Relaxed crystal structures

Ba2As2S5 (Pca21), relaxed in r2SCAN+rVV10:
{"group": "Pca2_1", "cell": {"a": 17.268, "b": 9.254, "c": 11.926}, "sites": [["Ba", "4a", 0.0734, 0.0032, 0], ["Ba", "4a", 0.0751, 0.5061, 0.0117], ["Ba", "4a", 0.1756, 0.5007, 0.346], ["Ba", "4a", 0.1777, 0.9878, 0.3533], ["As", "4a", 0.0062, 0.7211, 0.274], ["As", "4a", 0.1269, 0.1415, 0.66], ["As", "4a", 0.13, 0.7728, 0.7016], ["As", "4a", 0.2403, 0.2731, 0.0832], ["S", "4a", 0.0042, 0.5171, 0.7626], ["S", "4a", 0.0385, 0.9518, 0.7289], ["S", "4a", 0.052, 0.7482, 0.4505], ["S", "4a", 0.0734, 0.2093, 0.4968], ["S", "4a", 0.1168, 0.7615, 0.1789], ["S", "4a", 0.1317, 0.2359, 0.1785], ["S", "4a", 0.1811, 0.7553, 0.8738], ["S", "4a", 0.1968, 0.2462, 0.9045], ["S", "4a", 0.2124, 0.9464, 0.6192], ["S", "4a", 0.2427, 0.508, 0.5968]]}

Ba2Sb2S5 (Pca21), relaxed in r2SCAN+rVV10:
{"group": "Pca2_1", "cell": {"a": 18.125, "b": 9.304, "c": 12.2}, "sites": [["Ba", "4a", 0.0713, -0.0017, 0], ["Ba", "4a", 0.0762, 0.5069, 0.0139], ["Ba", "4a", 0.1774, 0.4984, 0.3452], ["Ba", "4a", 0.1817, 0.9826, 0.352], ["Sb", "4a", 0.0053, 0.7224, 0.2762], ["Sb", "4a", 0.1243, 0.1226, 0.6631], ["Sb", "4a", 0.128, 0.7344, 0.6963], ["Sb", "4a", 0.2398, 0.2659, 0.0786], ["S", "4a", -0.0025, 0.535, 0.7719], ["S", "4a", 0.0339, 0.9327, 0.731], ["S", "4a", 0.0535, 0.7496, 0.4595], ["S", "4a", 0.0713, 0.2015, 0.4883], ["S", "4a", 0.1194, 0.7608, 0.1786], ["S", "4a", 0.1291, 0.2291, 0.1799], ["S", "4a", 0.1825, 0.7431, 0.878], ["S", "4a", 0.1903, 0.2457, 0.8925], ["S", "4a", 0.2142, 0.9235, 0.6115], ["S", "4a", 0.2488, 0.5207, 0.5934]]}

Ba2P2S5 (Pca21), relaxed in r2SCAN+rVV10:
{"group": "Pca2_1", "cell": {"a": 16.688, "b": 9.269, "c": 12.005}, "sites": [["Ba", "4a", 0.0661, 0.0082, 0], ["Ba", "4a", 0.0637, 0.5183, 0.0125], ["Ba", "4a", 0.1793, 0.5094, 0.3369], ["Ba", "4a", 0.1786, 0.9916, 0.3469], ["P", "4a", 0.0076, 0.7226, 0.2817], ["P", "4a", 0.1569, 0.1753, 0.632], ["P", "4a", 0.1226, 0.8003, 0.7108], ["P", "4a", 0.2336, 0.2933, 0.0728], ["S", "4a", 0.0058, 0.5028, 0.763], ["S", "4a", 0.0282, 0.9352, 0.7403], ["S", "4a", 0.0598, 0.7422, 0.446], ["S", "4a", 0.0849, 0.2214, 0.4922], ["S", "4a", 0.1112, 0.7667, 0.1795], ["S", "4a", 0.1378, 0.2443, 0.1716], ["S", "4a", 0.1772, 0.7685, 0.8688], ["S", "4a", 0.1975, 0.2523, 0.9112], ["S", "4a", 0.2111, 0.9666, 0.6134], ["S", "4a", 0.2384, 0.5051, 0.5896]]}

Sr2Sb2S5 (Pca21), relaxed in r2SCAN+rVV10:
{"group": "Pca2_1", "cell": {"a": 17.897, "b": 9.03, "c": 11.936}, "sites": [["Sr", "4a", 0.0754, -0.0151, 0], ["Sr", "4a", 0.0875, 0.4955, 0.0132], ["Sr", "4a", 0.1838, 0.4881, 0.3352], ["Sr", "4a", 0.1755, 0.9731, 0.3539], ["Sb", "4a", 0.0012, 0.7124, 0.276], ["Sb", "4a", 0.1228, 0.1071, 0.6625], ["Sb", "4a", 0.1218, 0.7152, 0.6955], ["Sb", "4a", 0.244, 0.2519, 0.0745], ["S", "4a", -0.0078, 0.5503, 0.7979], ["S", "4a", 0.0312, 0.9241, 0.7419], ["S", "4a", 0.0368, 0.7661, 0.4648], ["S", "4a", 0.0693, 0.1866, 0.4847], ["S", "4a", 0.12, 0.7491, 0.1827], ["S", "4a", 0.1318, 0.2185, 0.1788], ["S", "4a", 0.1855, 0.7293, 0.8761], ["S", "4a", 0.1925, 0.2347, 0.8854], ["S", "4a", 0.2113, 0.9037, 0.6019], ["S", "4a", 0.2447, 0.5148, 0.5879]]}

Sr2As2S5 (Pca21), relaxed in r2SCAN+rVV10:
{"group": "Pca2_1", "cell": {"a": 16.906, "b": 8.907, "c": 11.545}, "sites": [["Sr", "4a", 0.0726, 0.0006, 0], ["Sr", "4a", 0.078, 0.5047, 0.0119], ["Sr", "4a", 0.1755, 0.498, 0.3426], ["Sr", "4a", 0.1787, 0.9826, 0.3517], ["As", "4a", 0.0035, 0.7198, 0.2739], ["As", "4a", 0.1265, 0.1367, 0.6576], ["As", "4a", 0.1294, 0.7592, 0.7001], ["As", "4a", 0.2418, 0.2682, 0.0791], ["S", "4a", 0.0019, 0.528, 0.7666], ["S", "4a", 0.0369, 0.9457, 0.7337], ["S", "4a", 0.0491, 0.7487, 0.4553], ["S", "4a", 0.0715, 0.2041, 0.4878], ["S", "4a", 0.1168, 0.7613, 0.1777], ["S", "4a", 0.1321, 0.2285, 0.1779], ["S", "4a", 0.1843, 0.7483, 0.8768], ["S", "4a", 0.1962, 0.2406, 0.8958], ["S", "4a", 0.2141, 0.9379, 0.6134], ["S", "4a", 0.2428, 0.512, 0.592]]}
